Relaxed surfaces of CuGaO2 (Pna21)

Miller indices refer to the conventional cell with roughly a = 5.5 Å, b = 6.7 Å, c = 5.4 Å. A slab's termination, or an adsorbate's site, needn't be the most stable one. Unless it was free, the lattice is the bulk crystal's, which may come from another functional.

A (130) slab (24 Cu, 24 Ga and 48 O atoms), relaxed in r2SCAN with the first 34 atoms held:
96
Lattice="5.2365 0 0 0 17.7787 0 0 0 26.2145" pbc="T T F"
Ga 5.188 9.084 10.955
Ga 2.57 13.978 11.165
O 0.72 14.04 11.33
Ga 5.188 5.905 11.492
O 3.338 5.746 11.569
Cu 0.153 2.414 11.825
O 0.503 10.638 11.806
Cu 2.771 11.167 11.77
O 0.503 7.617 11.951
O 3.121 2.771 12.216
Cu 2.771 7.975 12.342
Cu 0.153 17 12.397
O 3.121 17.529 12.361
O 0.72 4.642 12.598
Ga 2.57 4.483 12.675
O 3.338 14.127 12.837
Ga 5.188 14.189 13.002
Ga 2.57 1.305 13.212
O 0.72 1.366 13.378
Ga 5.188 11.01 13.54
O 3.338 10.852 13.617
Cu 2.771 16.272 13.818
Cu 0.153 7.519 13.872
O 0.503 15.743 13.853
O 0.503 12.722 13.999
O 3.121 7.876 14.263
Cu 0.153 4.326 14.444
O 3.121 4.855 14.409
Cu 2.771 13.08 14.39
O 0.72 9.747 14.645
Ga 2.57 9.588 14.722
O 3.338 1.454 14.884
Ga 5.188 1.515 15.05
Ga 2.57 6.41 15.26
O 0.127 4.008 7.216
O 0.774 1.065 7.513
Ga 1.35 2.823 7.645
O 3.186 13.581 7.589
Cu 1.947 14.96 7.81
O 2.937 10.534 7.941
Cu 2.365 0.289 7.988
O 0.263 15.658 8.004
Ga 4.886 13.925 8.087
O 2.657 7.349 8.236
Cu 4.724 10.267 8.413
O 0.495 12.331 8.448
Ga 2.335 12.159 8.481
O 2.801 3.257 8.62
Cu 1.074 6.459 8.62
Ga 4.483 3.98 8.816
Ga 2.546 9.008 8.984
O 3.617 0.156 9.296
Ga 0.077 0.765 9.275
O 0.752 9.266 9.323
O 5.112 5.489 9.662
O 0.141 2.566 9.816
Cu 3.037 6.425 9.832
Cu 0.142 15.351 9.961
O 3.226 15.376 10.226
O 2.945 12.409 10.253
Cu 2.522 2.811 10.437
Cu 4.971 11.963 10.505
Ga 2.686 17.061 10.625
O 0.855 17.414 10.551
O 3.326 9.035 10.756
O 0.708 6.459 15.458
Ga 0.068 16.211 15.589
Cu 2.353 3.531 15.709
O 3.473 15.858 15.663
Cu 5.14 12.682 15.778
O 0.608 0.118 15.988
O 0.327 3.084 15.961
Cu 2.76 0.142 16.253
Cu 0.419 9.068 16.383
O 2.759 12.927 16.399
O 2.494 10.005 16.552
O 3.37 6.227 16.891
Ga 2.695 14.728 16.94
O 0.998 15.337 16.919
Ga 5.164 6.486 17.231
Ga 1.865 11.514 17.399
Cu 3.693 9.034 17.595
O 0.183 12.236 17.595
Ga 4.954 3.335 17.734
O 3.113 3.163 17.766
Cu 2.105 5.227 17.802
O 0.039 8.145 17.978
Ga 2.268 1.568 18.127
Cu 4.983 15.205 18.227
O 2.881 17.614 18.21
O 0.319 4.96 18.273
Cu 4.565 0.534 18.405
O 0.567 1.913 18.625
Ga 3.968 12.67 18.57
O 3.392 14.429 18.701
O 2.745 11.486 18.999

A (012) slab (20 Cu, 20 Ga and 40 O atoms), relaxed in r2SCAN with the first 29 atoms held:
80
Lattice="5.5004 0 0 0 14.2341 0 0 0 26.1496" pbc="T T F"
O 5.179 0.251 10.886
Cu 2.677 8.951 10.902
O 2.199 1.918 11.312
Ga 3.19 3.489 11.341
O 0.321 8.638 11.388
Cu 5.427 10.549 11.534
O 4.95 3.089 11.776
Ga 2.311 12.119 11.939
Cu 0.073 4.91 12.119
O 3.071 10.445 12.103
O 0.551 12.112 12.53
O 2.429 4.597 12.606
Ga 5.061 13.683 12.558
Cu 2.823 6.509 12.752
O 3.301 13.283 12.993
Ga 0.44 8.078 13.157
Cu 2.677 0.87 13.337
O 5.179 6.405 13.32
O 2.199 8.072 13.747
O 0.321 0.557 13.823
Ga 3.19 9.643 13.775
Cu 5.427 2.469 13.969
O 4.95 9.243 14.21
Ga 2.311 4.038 14.374
O 3.071 2.364 14.538
Cu 0.073 11.064 14.554
O 0.551 4.032 14.964
Ga 5.061 5.603 14.993
O 2.429 10.751 15.04
O 0.365 0.897 6.362
Ga 1.938 0.306 6.875
O 2.44 12.89 7.06
O 3.126 1.623 7.304
O 2.533 6.725 7.663
Cu 4.143 7.609 7.714
Ga 4.845 1.177 7.805
Cu 2.02 8.528 8.028
Cu 2.78 3.056 8.411
O 4.74 11.838 8.458
Ga 2.873 11.914 8.495
O 5.449 8.594 8.572
O 1.947 10.343 8.58
O 0.11 2.444 8.967
Cu 0.078 4.306 9.23
Ga 0.18 10.4 9.155
Cu 5.116 13.433 9.341
Ga 2.384 6.063 9.368
O 3.052 4.357 9.694
O 0.598 5.973 9.926
Ga 5.095 7.512 10.1
O 2.458 12.709 10.164
Cu 2.663 0.313 10.432
O 3.332 7.148 10.589
Ga 0.426 1.939 10.723
O 3.278 5.285 15.324
Cu 2.863 12.625 15.266
Ga 0.426 14.202 15.587
Cu 2.637 7.013 15.803
O 5.113 12.539 15.759
O 2.212 0.013 16.019
Ga 3.166 1.564 16.237
O 0.263 6.651 16.339
O 4.974 1.238 16.572
Cu 0.008 8.512 16.556
Ga 2.255 10.245 16.838
O 2.84 8.507 17.016
O 0.454 10.214 17.217
Ga 5.026 11.787 17.539
O 2.802 2.465 17.778
O 3.288 11.329 17.913
Cu 5.307 0.205 18.087
Cu 4.419 3.278 18.051
Cu 2.259 4.16 18.242
Ga 0.386 6.094 18.164
O 0.332 4.29 18.336
Ga 3.308 7.345 18.325
Cu 1.921 12.417 18.527
O 2.156 6.043 18.717
O 0.188 12.863 18.912
O 4.896 7.306 19.058

A (122) slab (24 Cu, 24 Ga and 48 O atoms), relaxed in r2SCAN with the first 36 atoms held:
96
Lattice="8.4391 0 0 -3.2492 11.7422 0 0 0 25.5135" pbc="T T F"
Cu 6.689 5.732 10.484
Cu -0.402 8.681 10.522
O 2.029 6.095 10.749
O 3.553 9.094 10.917
Cu 2.469 3.018 11.497
Cu 3.817 5.968 11.535
Ga 5.203 8.495 11.489
Ga -1.917 11.436 11.505
O 1.795 11.438 11.826
O 6.249 2.917 11.936
O -0.666 5.915 12.104
Ga 0.984 6.742 12.143
O 0.807 8.588 12.055
Ga 2.303 9.683 12.159
Cu 6.689 0.579 12.408
Cu -0.402 3.528 12.445
O -2.425 9.893 12.402
O 5.027 7.043 12.632
O 2.029 0.942 12.673
O 3.553 3.94 12.841
Ga 5.203 3.342 13.412
Ga 6.522 6.283 13.428
Cu -0.78 9.607 13.421
Cu 3.817 0.815 13.459
O 1.795 6.284 13.749
O 3 9.506 13.859
O 7.773 0.762 14.027
O 0.807 3.435 13.979
Ga 0.984 1.589 14.066
Ga 2.303 4.53 14.083
O 6.015 4.74 14.326
Cu 3.439 7.168 14.331
Cu 4.788 10.117 14.369
O 5.027 1.89 14.556
O -1.22 7.531 14.596
O 0.304 10.53 14.764
O -1.783 7.362 7.226
Ga 0.212 10.347 7.704
Cu -1.959 11.308 7.735
O 5.075 9.98 7.863
O 1.21 1.49 8.044
Ga -0.217 7.252 8.01
Ga 5.465 8.261 8.248
O 0.942 8.61 8.18
Cu -0.932 4.106 8.28
Cu 6.092 0.789 8.408
O 0.239 5.546 8.358
O 3.907 7.283 8.418
O 2.85 4.274 8.583
O 1.665 11.167 8.651
Cu 2.795 2.019 8.823
Ga 4.045 5.571 8.798
O 6.901 2.402 8.914
O 5.539 4.71 9.416
Cu 2.439 8.608 9.378
Cu 4.584 10.915 9.364
Ga 0.194 1.844 9.511
Ga 1.408 4.789 9.575
O -2.174 8.065 10.01
Ga 4.181 0.076 10.243
O 4.127 1.965 10.172
Ga 5.626 3.014 10.205
O -0.644 10.903 10.312
O 0.764 3.318 10.541
O 8.239 0.465 10.735
Cu -0.664 4.18 15.147
Cu 0.707 7.525 15.168
Ga 6.518 1.166 15.316
Ga 1.975 10.059 15.302
O 1.897 1.221 15.638
O 2.842 4.504 15.816
O -2.495 10.28 15.878
O 4.455 7.465 16.031
Ga -0.911 11.21 16.047
Cu 4.49 5.247 16.232
O 0.278 5.623 16.261
O 2.612 11.512 16.276
O 1.815 8.586 16.421
O 6.952 2.504 16.492
Ga -1.32 6.487 16.467
Ga 5.533 8.825 16.889
Cu 2.807 2.273 17.068
Ga 5.597 3.455 17.323
Ga 1.714 5.022 17.303
O 6.027 5.238 17.334
Cu 0.062 2.812 17.372
Ga 3.162 7.716 17.437
Cu 0.157 8.877 17.404
O -1.469 7.935 17.57
Cu 3.488 10.555 17.572
O -0.073 10.811 17.623
Cu 4.189 0.554 17.919
O 4.451 2.37 18.132
O 1.563 3.4 18.108
O 4.238 9.024 18.237
O 2.452 6.338 18.261

A (141) slab (32 Cu, 32 Ga and 64 O atoms), relaxed in r2SCAN with the first 48 atoms held:
128
Lattice="7.5944 0 0 -0.7462 16.5511 0 0 0 26.136" pbc="T T F"
Cu 1.274 13.61 10.662
O 5.841 0.636 11.087
O 6.475 11.849 11.18
Ga 6.75 16.356 11.219
Cu -0.345 7.708 11.361
Cu 3.185 15.891 11.402
O 3.849 2.877 11.484
Ga 3.962 7.525 11.462
O 6.865 3.421 11.619
O 3.16 11.291 11.797
Ga 5.504 2.216 12.003
O 4.5 13.981 12.113
Cu 1.94 1.766 12.219
Ga 1.97 9.936 12.245
Cu 5.258 10.134 12.179
O 1.541 5.299 12.29
O 4.857 6.131 12.3
O 1.484 13.711 12.604
O 2.865 8.373 12.696
Ga 3.139 12.88 12.736
Cu 3.639 4.232 12.878
Cu -0.425 12.415 12.918
Ga 0.352 4.049 12.978
O -0.508 15.952 13
O 2.508 16.496 13.136
O 7.144 7.815 13.313
Ga 1.147 15.291 13.519
O 0.89 10.505 13.629
Cu 1.647 6.658 13.695
Cu 5.177 14.84 13.736
O 5.525 1.823 13.806
O 1.246 2.655 13.817
Ga 5.954 6.459 13.762
O 5.468 10.234 14.12
O 6.848 4.897 14.213
Ga 7.123 9.404 14.252
Cu 0.028 0.756 14.394
Cu 3.558 8.939 14.435
Ga 4.335 0.572 14.495
O 3.476 12.476 14.517
O 6.492 13.02 14.652
O 3.533 4.338 14.829
Ga 5.131 11.814 15.036
O 4.873 7.028 15.146
Ga 2.343 2.983 15.278
Cu 1.566 11.364 15.252
O 1.168 14.898 15.323
O 4.484 15.73 15.333
O 7.188 5.162 7.12
O 2.851 13.79 7.158
O 1.03 7.818 7.473
O 4.802 16.231 7.521
Cu 6.574 16.101 7.742
Ga 6.229 3.928 7.931
Ga 7.162 6.783 7.932
O 0.765 15.857 7.933
O 7.072 2.303 7.985
O 5.505 7.469 8.102
Ga 1.368 14.123 8.064
Cu 1.066 3.313 8.228
Ga 4.027 14.736 8.167
Cu 2.562 7.343 8.408
O 3.836 10.044 8.366
Cu 4.459 11.778 8.365
O 6.848 10.101 8.631
O 3.61 1.644 8.832
Cu 0.948 8.983 8.908
Ga 5.325 9.067 8.886
O 0.838 12.697 9.05
O 5.035 13.409 8.975
Cu 5.533 0.809 9.07
Ga 2.445 0.292 9.226
O 5.032 4.342 9.195
O 2.136 4.251 9.396
O 2.787 15.319 9.592
Ga 3.64 3.262 9.676
Ga -0.038 11.269 9.816
Cu 7.326 2.529 9.945
O -0.026 6.407 9.908
Cu 3.192 10.706 9.977
O 3.013 6.768 10.138
Ga 1.582 5.65 10.451
O -0.634 14.73 10.501
O 1.296 0.884 10.587
O 1.094 9.934 10.594
Cu 5.9 5.51 10.652
Ga 5.652 13.489 10.709
O 5.185 8.767 10.793
Cu 5.694 2.967 15.325
O 1.864 6.799 15.632
O 3.166 1.371 15.7
Ga 3.479 5.9 15.746
Cu 3.277 13.951 15.779
Cu 0.139 5.481 15.883
O 0.128 9.259 15.998
Ga -0.027 13.68 15.97
O 2.949 9.608 16.211
O 0.031 0.913 16.4
O 1.243 3.701 16.523
Cu 1.989 0.112 16.637
Ga 1.613 8.393 16.612
Cu 5.071 7.871 16.813
O 0.843 12.33 16.849
Ga 5.536 16.246 16.807
O 5.009 11.515 16.855
O 6.003 3.221 17.192
O 6.566 14.695 17.285
Ga 0.127 2.538 17.38
Ga 5.822 4.992 17.424
Cu 6.589 9.481 17.436
O 4.073 5.416 17.486
Cu 5.347 13.239 17.472
O 7.053 6.294 17.615
Ga 3.919 10.234 17.712
O 3.238 14.087 17.793
Ga 2.253 12.562 17.945
O 5.266 0.117 18.222
Cu 3.275 6.909 18.299
Ga 2.949 15.861 18.298
O 1.666 7.9 18.411
O 5.044 8.954 18.364
Cu 0.294 15.22 18.482
O 2.857 11.184 18.831
Ga 0.811 6.317 18.947
O 0.655 2.398 19.129
Cu 1.64 0.909 19.294
Cu 0.972 4.171 19.575
O 1.638 15.814 19.59

A (113) slab (28 Cu, 28 Ga and 56 O atoms), relaxed in r2SCAN with the first 41 atoms held:
112
Lattice="8.6053 0 0 1.9419 13.7282 0 0 0 25.3948" pbc="T T F"
Cu 4.961 2.637 10.685
Ga 2.2 1.816 10.806
O 9.256 10.767 10.776
Cu 7.16 8.381 11.147
O 6.004 9.96 11.109
Ga 7.754 0.855 11.203
O 0.436 2.191 11.248
O 3.08 9.094 11.232
Cu 4.08 7.442 11.534
O 8.959 7.883 11.731
O 6.117 1.491 11.771
Ga 9.457 6.1 11.871
Cu 6.467 13.394 11.911
O 2.865 0.684 12.104
Ga 6.405 5.138 12.267
Cu 3.387 12.455 12.298
O 5.741 6.856 12.39
Ga 9.232 11.634 12.42
O 10.194 13.22 12.362
O 2.488 6.049 12.723
Cu 3.644 4.471 12.76
O 8.169 5.184 12.845
Ga 6.18 10.672 12.816
O 7.468 12.009 12.861
Cu 0.564 3.531 13.148
O 5.443 3.973 13.345
O 4.543 11.309 13.385
Ga 5.941 2.189 13.484
Cu 2.951 9.484 13.524
O 9.896 10.502 13.718
Ga 2.889 1.228 13.881
Cu 8.477 8.544 13.912
O 2.225 2.946 14.003
Ga 5.716 7.723 14.033
O 6.678 9.31 13.975
O 7.578 2.139 14.336
Cu 0.129 0.56 14.374
Ga 2.664 6.762 14.43
O 4.654 1.274 14.459
O 3.952 8.099 14.475
O 1.927 0.063 14.958
O 7.647 3.793 6.56
O 6.177 0.919 7.083
Ga 6.541 2.637 7.254
Cu 5.776 10.714 7.299
O 4.5 12.068 7.262
Cu 2.67 11.864 7.354
O 9.393 11.751 7.465
Cu 9.045 3.648 7.631
O 7.205 9.48 7.594
O 5.14 3.547 8.055
Ga 8.844 10.135 8.099
O 6.579 6.435 8.237
Ga 8.476 13.297 8.187
O 2.083 3.511 8.296
Cu 3.811 2.273 8.488
Ga 6.38 8.198 8.685
Cu 2.924 7.606 8.809
O 1.347 8.844 8.802
O 4.656 8.807 8.816
Ga 5.044 12.909 8.81
Ga 5.461 5.126 8.96
Cu 8.205 5.983 9.023
O 6.89 12.652 8.959
O 2.703 0.92 9.234
O 3.84 5.936 9.329
Ga 2.54 4.65 9.591
O 9.625 13.712 9.583
Cu 2.487 12.571 9.782
Cu 8.066 3.534 9.99
Cu 7.619 11.315 10.018
O 1.049 5.615 10.124
O 4.155 11.81 10.125
Ga 4.373 9.989 10.201
O 6.365 4.507 10.503
Ga 1.339 9.041 10.661
O 3.137 3.451 10.929
Cu 7.577 13.387 14.883
O 9.634 7.41 14.989
Ga 4.462 12.055 15.125
Cu 8.004 5.64 15.233
O 3.23 5.299 15.397
O 6.289 6.564 15.356
Ga 9.993 10.97 15.525
Cu 5.106 4.792 15.624
O 9.272 12.675 15.572
Ga 2.224 3.777 15.683
O 6.122 12.129 15.945
O 3.132 11.149 16.034
Ga 7.818 2.841 16.05
O 9.049 4.216 16.059
O 9.193 9.789 16.663
Cu 4.26 9.865 16.687
O 6.259 3.531 16.804
Ga 9.519 7.956 16.802
Cu 7.311 9.764 16.819
O 2.761 2.532 16.905
Cu 4.546 2.816 16.921
Ga 7.123 0.053 17.014
O 8.328 1.398 17.105
Ga 6.215 7.285 17.146
O 5.691 9.002 17.314
Cu 1.62 1 17.433
Ga 6.119 13.062 17.531
O 7.987 7.292 17.616
O 1.904 6.759 17.765
Cu 3.629 6.269 17.875
Cu 8.936 5.601 18.037
O 5.426 5.933 18.128
O 7.759 13.472 18.146
O 4.636 13.534 18.291
Ga 6.799 4.653 18.371

A (113) slab (28 Cu, 28 Ga and 56 O atoms), relaxed in r2SCAN with the first 41 atoms held:
112
Lattice="8.6053 0 0 1.9419 13.7282 0 0 0 25.3948" pbc="T T F"
Cu 4.961 2.637 10.685
Ga 2.2 1.816 10.806
O 9.256 10.767 10.776
Cu 7.16 8.381 11.147
O 6.004 9.96 11.109
Ga 7.754 0.855 11.203
O 0.436 2.191 11.248
O 3.08 9.094 11.232
Cu 4.08 7.442 11.534
O 8.959 7.883 11.731
O 6.117 1.491 11.771
Ga 9.457 6.1 11.871
Cu 6.467 13.394 11.911
O 2.865 0.684 12.104
Ga 6.405 5.138 12.267
Cu 3.387 12.455 12.298
O 5.741 6.856 12.39
Ga 9.232 11.634 12.42
O 10.194 13.22 12.362
O 2.488 6.049 12.723
Cu 3.644 4.471 12.76
O 8.169 5.184 12.845
Ga 6.18 10.672 12.816
O 7.468 12.009 12.861
Cu 0.564 3.531 13.148
O 5.443 3.973 13.345
O 4.543 11.309 13.385
Ga 5.941 2.189 13.484
Cu 2.951 9.484 13.524
O 9.896 10.502 13.718
Ga 2.889 1.228 13.881
Cu 8.477 8.544 13.912
O 2.225 2.946 14.003
Ga 5.716 7.723 14.033
O 6.678 9.31 13.975
O 7.578 2.139 14.336
Cu 0.129 0.56 14.374
Ga 2.664 6.762 14.43
O 4.654 1.274 14.459
O 3.952 8.099 14.475
O 1.927 0.063 14.958
O 7.658 3.762 6.567
O 6.146 0.913 7.106
Ga 6.538 2.626 7.266
Cu 5.768 10.706 7.304
O 4.494 12.064 7.27
Cu 2.664 11.861 7.361
O 9.387 11.748 7.474
Cu 9.061 3.632 7.632
O 7.201 9.475 7.587
O 5.141 3.545 8.064
Ga 8.837 10.127 8.097
O 6.582 6.43 8.229
Ga 8.466 13.287 8.2
O 2.109 3.526 8.278
Cu 3.801 2.275 8.483
Ga 6.393 8.194 8.705
Cu 2.933 7.613 8.806
O 1.351 8.844 8.801
O 4.662 8.809 8.812
Ga 5.04 12.906 8.816
Ga 5.465 5.129 8.96
Cu 8.208 5.977 9.016
O 6.883 12.649 8.981
O 2.695 0.92 9.232
O 3.845 5.941 9.338
Ga 2.545 4.655 9.59
O 9.623 13.71 9.585
Cu 2.481 12.564 9.786
Cu 8.066 3.536 9.988
Cu 7.6 11.286 10.023
O 1.046 5.601 10.126
O 4.15 11.808 10.132
Ga 4.374 9.985 10.199
O 6.362 4.502 10.505
Ga 1.338 9.041 10.66
O 3.138 3.45 10.925
Cu 7.574 13.388 14.885
O 9.64 7.419 14.993
Ga 4.463 12.054 15.125
Cu 7.972 5.629 15.28
O 3.231 5.301 15.402
O 6.287 6.58 15.367
Ga 9.989 10.972 15.524
Cu 5.116 4.8 15.63
O 9.276 12.682 15.563
Ga 2.218 3.783 15.682
O 6.126 12.122 15.941
O 9.038 4.205 16.026
O 3.128 11.152 16.032
Ga 7.814 2.831 16.057
O 9.185 9.796 16.661
Cu 4.254 9.874 16.698
O 6.261 3.513 16.831
Ga 9.516 7.962 16.803
Cu 7.302 9.784 16.823
O 2.75 2.552 16.916
Cu 4.539 2.818 16.927
Ga 7.128 0.043 17.02
O 8.334 1.385 17.103
Ga 6.208 7.304 17.157
O 5.685 9.019 17.334
Cu 1.638 0.999 17.429
Ga 6.129 13.044 17.536
O 7.98 7.311 17.618
O 1.899 6.78 17.791
Cu 3.622 6.274 17.879
Cu 8.939 5.64 18.117
O 5.422 5.933 18.118
O 7.772 13.433 18.154
O 4.644 13.523 18.288
Ga 6.81 4.668 18.362

A (121) slab (20 Cu, 20 Ga and 40 O atoms), relaxed in r2SCAN with the first 27 atoms held:
80
Lattice="7.5944 0 0 -0.3731 10.0664 0 0 0 26.4395" pbc="T T F"
O 6.848 8.039 11.592
O 5.246 0.287 11.839
O 1.246 5.783 11.889
O 0.238 2.434 12.091
O 3.255 2.993 12.057
O 5.525 4.986 12.13
O 3.533 7.693 12.348
O 2.23 0.177 12.389
Ga 1.893 1.959 12.786
Ga 3.512 9.491 12.765
Cu 0.028 4.146 13.012
Cu 5.923 1.596 13.128
Cu 5.631 6.705 13.061
Cu -0.052 9.103 13.079
Ga 4.335 4.001 13.163
Ga 2.343 6.536 13.184
O 3.238 5.182 14.085
O 1.263 7.496 14.332
O 5.23 2.925 14.383
O 7.238 0.136 14.55
O 1.915 2.129 14.624
O 3.849 9.643 14.584
O -0.077 4.835 14.841
O 5.841 7.386 14.882
Ga -0.099 6.633 15.258
Ga 5.504 9.168 15.279
Cu 3.931 6.245 15.572
O -0.081 8.183 6.885
Cu 6.526 9.738 6.89
O 3.084 8.561 7.029
O 5.478 0.818 7.119
O 1.811 5.941 7.187
O 3.577 3.416 7.518
Ga 1.559 7.82 7.529
Ga 3.115 5.069 8.028
Ga 4.053 9.661 8.022
Cu 6.234 7.784 8.215
Cu 5.674 2.141 8.34
Cu 0.387 5.463 8.28
Ga 2.834 2.283 8.679
O 3.273 0.622 9.187
O 1.347 3.053 9.398
O 4.897 8.582 9.388
O 1.477 7.821 9.49
O 3.855 5.545 9.609
O 6.772 5.903 9.614
O 5.91 3.099 9.923
O 0.06 0.419 10.009
Ga -0.057 2.204 10.272
Ga 5.421 4.87 10.29
Cu 3.335 7.638 10.309
Cu 1.593 9.542 10.513
Cu 1.793 4.458 10.619
Cu 4.262 1.821 10.682
Ga 0.365 6.904 10.661
Ga 5.976 9.396 10.657
Cu 4.038 1.416 15.283
Cu 2.066 3.829 15.527
Cu 1.929 8.841 15.571
Ga 0.781 1.081 15.685
Ga 6.263 3.736 15.715
O 7.291 2.457 16.578
O 1.833 0.128 16.838
O 5.027 4.366 16.95
O 0.499 6.952 16.986
O 3.458 7.428 17.024
O 5.568 9.23 17.139
Cu 6.257 1.001 17.25
O 4.284 1.711 17.24
Ga 2.123 6.289 17.337
O 2.162 4.502 17.364
Ga 3.62 3.355 17.784
Cu 0.888 2.649 18.018
Ga 2.967 0.714 18.213
Cu 5.163 5.602 18.286
Cu 6.901 7.188 18.334
Ga 4.418 8.403 18.363
O 2.461 2.368 18.966
O 3.244 9.45 19.189
O 5.347 7.121 19.313

A (021) slab (16 Cu, 16 Ga and 32 O atoms), relaxed in r2SCAN with the first 24 atoms held:
64
Lattice="5.5004 0 0 0 12.3887 0 0 0 25.7106" pbc="T T F"
Ga 3.19 3.141 11.198
Ga 2.311 6.224 11.174
O 4.95 2.562 11.314
Cu 2.823 9.176 11.321
Cu 2.677 12.238 11.266
O 0.321 11.699 11.474
O 0.551 5.871 11.647
O 5.179 8.756 11.718
Ga 5.061 7.122 12.596
Ga 0.44 10.205 12.573
Cu 5.427 0.768 12.719
Cu 0.073 3.831 12.665
O 3.301 6.543 12.712
O 2.429 3.291 12.873
O 2.199 9.852 13.046
O 3.071 0.348 13.117
Ga 2.311 1.797 13.972
Ga 3.19 11.103 13.995
Cu 2.823 4.749 14.118
Cu 2.677 7.812 14.063
O 4.95 10.524 14.111
O 0.321 7.272 14.271
O 0.551 1.444 14.445
O 5.179 4.329 14.516
O 2.695 12.365 7.108
O 2.563 9.152 7.485
Cu 4.37 0.569 7.56
Cu 0.314 8.903 7.945
Ga 2.413 10.875 8.139
O 5.04 7.184 8.278
O 0.126 3.887 8.516
Ga 3.462 8.057 8.548
Cu 2.348 1.116 8.584
O 0.619 10.642 8.558
O 0.104 0.883 8.899
Cu 3.865 4.298 8.875
Ga 0.406 2.521 9.701
Ga 5.144 11.642 9.734
Cu 0.264 5.307 9.805
O 3.368 11.044 9.821
Cu 0.023 7.946 10.016
O 2.452 7.714 10.075
O 2.122 1.968 10.258
O 2.689 4.69 10.275
Ga 5.054 2.718 15.394
Ga 0.431 5.784 15.405
Cu 0.255 11.788 15.443
O 3.304 2.16 15.452
Cu 5.282 8.989 15.474
O 2.344 11.187 15.605
O 2.167 5.381 15.847
O 3.137 8.341 15.913
Ga 3.37 6.587 16.383
Ga 2.329 9.777 16.764
O 4.976 6.151 16.902
O 5.263 2.678 17.221
Cu 3.13 1.819 17.28
O 0.702 9.155 17.324
O 0.124 12.22 17.393
Ga 5.043 10.522 17.523
Ga 0.873 1.439 17.835
O 3.394 10.287 18.228
Cu 2.865 12.016 18.667
O 2.322 1.358 18.931

A (122) slab (24 Cu, 24 Ga and 48 O atoms), relaxed in r2SCAN with the first 39 atoms held:
96
Lattice="8.4391 0 0 -3.2492 11.7422 0 0 0 26.3778" pbc="T T F"
O 6.249 2.917 10.917
O 0.807 8.588 11.037
O -0.666 5.915 11.085
Ga 0.984 6.742 11.124
Ga 2.303 9.683 11.14
Cu 6.689 0.579 11.389
Cu -0.402 3.528 11.427
O -2.425 9.893 11.384
O 5.027 7.043 11.613
O 2.029 0.942 11.654
O 3.553 3.94 11.822
Cu 3.817 0.815 12.44
Ga 5.203 3.342 12.394
Ga 6.522 6.283 12.41
Cu -0.78 9.607 12.402
O 1.795 6.284 12.731
O 3 9.506 12.841
O 7.773 0.762 13.009
Ga 0.984 1.589 13.048
O 0.807 3.435 12.961
Ga 2.303 4.53 13.064
O 6.015 4.74 13.307
Cu 3.439 7.168 13.313
Cu 4.788 10.117 13.351
O 5.027 1.89 13.537
O -1.22 7.531 13.578
O 0.304 10.53 13.746
Ga 6.522 1.13 14.333
Cu -0.78 4.454 14.326
Ga 1.954 9.931 14.317
Cu 0.568 7.404 14.364
O 1.795 1.131 14.654
O 3 4.353 14.764
O 4.524 7.351 14.932
O -2.442 10.024 14.884
Ga 6.174 8.178 14.972
Ga -0.946 11.12 14.988
O 2.765 11.329 15.231
O 1.778 8.479 15.461
O 1.251 3.607 7.411
O 2.134 11.258 7.724
O 6.96 2.355 8.048
Cu 2.824 2.915 8.051
Cu 6.947 0.321 8.39
Cu -1.557 9.816 8.388
Ga 0.291 2.369 8.499
Cu 2.92 9.834 8.538
Ga 0.54 5.108 8.565
Cu -1.64 6.108 8.736
O 5.289 4.909 8.841
O 4.213 2.056 8.915
O -2.206 8.113 8.892
Ga 4.293 0.205 9.048
O -0.673 11.314 9.03
Ga 5.714 3.164 9.113
Cu 3.6 5.469 9.304
O 0.103 0.693 9.368
O 1.854 6.087 9.584
Cu -0.525 8.252 9.749
O 0.634 3.59 9.861
O 3.502 8.864 9.977
Cu 2.441 3.488 10.391
Ga -1.925 11.505 10.417
Ga 5.214 8.426 10.464
O 1.813 11.456 10.752
Cu 4.772 5.287 14.741
Cu 3.428 2.093 15.143
O 7.117 2.397 15.545
O 0.34 5.371 15.669
Ga 1.978 4.709 16.25
Ga 3.204 7.626 16.224
Cu 4.385 11.028 16.213
Cu 0.374 2.388 16.357
O -1.65 7.644 16.641
O -0.284 11.111 16.685
O 4.434 2.625 16.758
Ga -0.81 6.023 16.943
Ga 6.222 2.941 17.12
O 2.938 6.027 17.095
Cu 4.67 5.419 17.281
O 1.682 3.281 17.374
O 6.382 4.768 17.422
O 0.237 0.044 17.648
O 3.689 8.728 17.61
Cu 1.297 11.166 17.636
Ga 3.026 2.118 17.77
Cu -0.409 8.05 18.082
Ga -1.34 11.183 18.282
Ga 7.071 0.35 18.441
Cu 5.327 9.024 18.356
O 6.626 2.035 18.619
Ga 2.268 9.116 18.694
O 2.774 0.888 18.993
O -1.487 9.539 18.963
O 2.549 10.918 19.019
O 1.053 7.979 19.167

A (100) slab (12 Cu, 12 Ga and 24 O atoms), relaxed in r2SCAN with the first 20 atoms held:
48
Lattice="5.2365 0 0 0 6.618 0 0 0 28.9925" pbc="T T F"
Ga 5.188 2.496 10.811
O 3.121 5.593 10.922
O 0.503 2.284 12.57
Ga 2.57 5.805 12.682
O 0.72 5.935 12.8
Cu 2.771 2.514 13.048
Cu 0.153 4.104 13.194
O 3.338 0.683 13.442
Ga 5.188 0.813 13.561
O 3.121 4.334 13.672
O 0.503 1.025 15.321
Ga 2.57 4.122 15.432
O 0.72 3.992 15.55
Cu 2.771 0.795 15.798
Cu 0.153 5.823 15.945
O 3.338 2.626 16.192
Ga 5.188 2.496 16.311
O 3.121 5.593 16.422
O 0.503 2.284 18.071
Ga 2.57 5.805 18.182
O 0.123 2.568 6.912
Cu 5.078 4.388 7.175
O 0.351 6.214 7.164
Cu 1.858 3.077 7.44
Ga 4.78 1.144 7.819
O 2.938 1.001 7.892
Ga 1.999 6.042 7.931
O 2.978 4.473 8.195
O 0.247 1.087 9.63
Cu 2.636 0.671 10.012
Ga 2.606 4.062 10.008
Cu 0.345 5.883 10.127
O 0.757 4.033 10.21
O 3.321 2.532 10.695
O 0.703 5.841 18.297
O 3.375 0.724 18.783
Cu 2.963 2.574 18.866
Ga 5.224 0.753 18.984
Cu 0.018 3.98 18.98
O 2.865 4.396 19.363
O 0.36 1.164 20.798
Ga 4.617 2.733 21.061
O 0.319 4.309 21.1
Ga 2.161 4.453 21.173
Cu 4.476 6.386 21.552
Cu 2.46 1.079 21.817
O 2.97 2.905 21.829
O 2.741 5.877 22.081
